Cs2TlAs (P21/m)

The starting structure is a guess, made by putting other elements into another crystal's structure, and relaxing or resizing it with learned potentials.

We optimised the atoms and lattice with plane-wave HSE06 in VASP, keeping the symmetry. We then ran SCAN (VASP) on the result. For comparison we relaxed it with r2SCAN (VASP) and the machine-learned potential PET-OMat-S.

Computing times, on virtual CPUs of a shared Intel Xeon server
Method | k-points | One run
HSE06 (VASP) | 2×3×2 | 14 min on 6 CPUs
r2SCAN (VASP) | 4×5×3 | 3.1 min on 2 CPUs
SCAN (VASP) | 4×5×3 | 11 min on 1 CPU
TASK (VASP) | 4×5×3 | 7.1 min on 1 CPU
HSE12s (VASP) | 2×3×2 | 3.3 min on 8 CPUs
PET-OMat-S | n/a | under 1 s on 1 CPU
One run is the wall time to compute the 8-atom cell from scratch, at fixed geometry with those k-points, plus any analysis of its bands, orbitals and charges, which differs between methods. Semilocal runs correct the energies, forces and stresses of HSE06 (VASP) for a coarse k-mesh, and a single run's time leaves them out.

Spin-orbit coupling is left out of the properties listed below, though the crystal holds Tl. The HSE06 k-mesh is coarse, which can put its gap about 0.05 eV off.

The crystal is monoclinic (P21/m). Its primitive cell in fractional coordinates:
a, b, c = 8.43, 5.031, 8.562 Å; α, β, γ = 90°, 110.5°, 90°
As 0.6288 0.75 0.352
As 0.3712 0.25 0.648
Cs 0.1162 0.75 0.3708
Cs 0.8838 0.25 0.6292
Cs 0.2958 0.75 0.9342
Cs 0.7042 0.25 0.0658
Tl 0.5904 0.75 0.681
Tl 0.4096 0.25 0.319

Band gap (eV): HSE06 gives 0.39, r2SCAN gives 0.26, SCAN gives 0.23
Formation energy (eV/atom): HSE06 gives −0.351, r2SCAN gives −0.452, PET-OMat-S gives −0.325
Volume per atom (Å³): HSE06 gives 42.52, r2SCAN gives 41.52, PET-OMat-S gives 44.56
Bulk modulus (GPa): PET-OMat-S gives 9
Shear modulus (GPa): PET-OMat-S gives 5
Debye temperature from elasticity (K): PET-OMat-S gives 96
Highest TO phonon at Γ (cm⁻¹): PET-OMat-S gives 116

TASK in the program VASP disagrees on the band gap, giving 0.99 eV.

At 0 K, PBEsol in the program GPAW finds no imaginary vibration at the zone centre.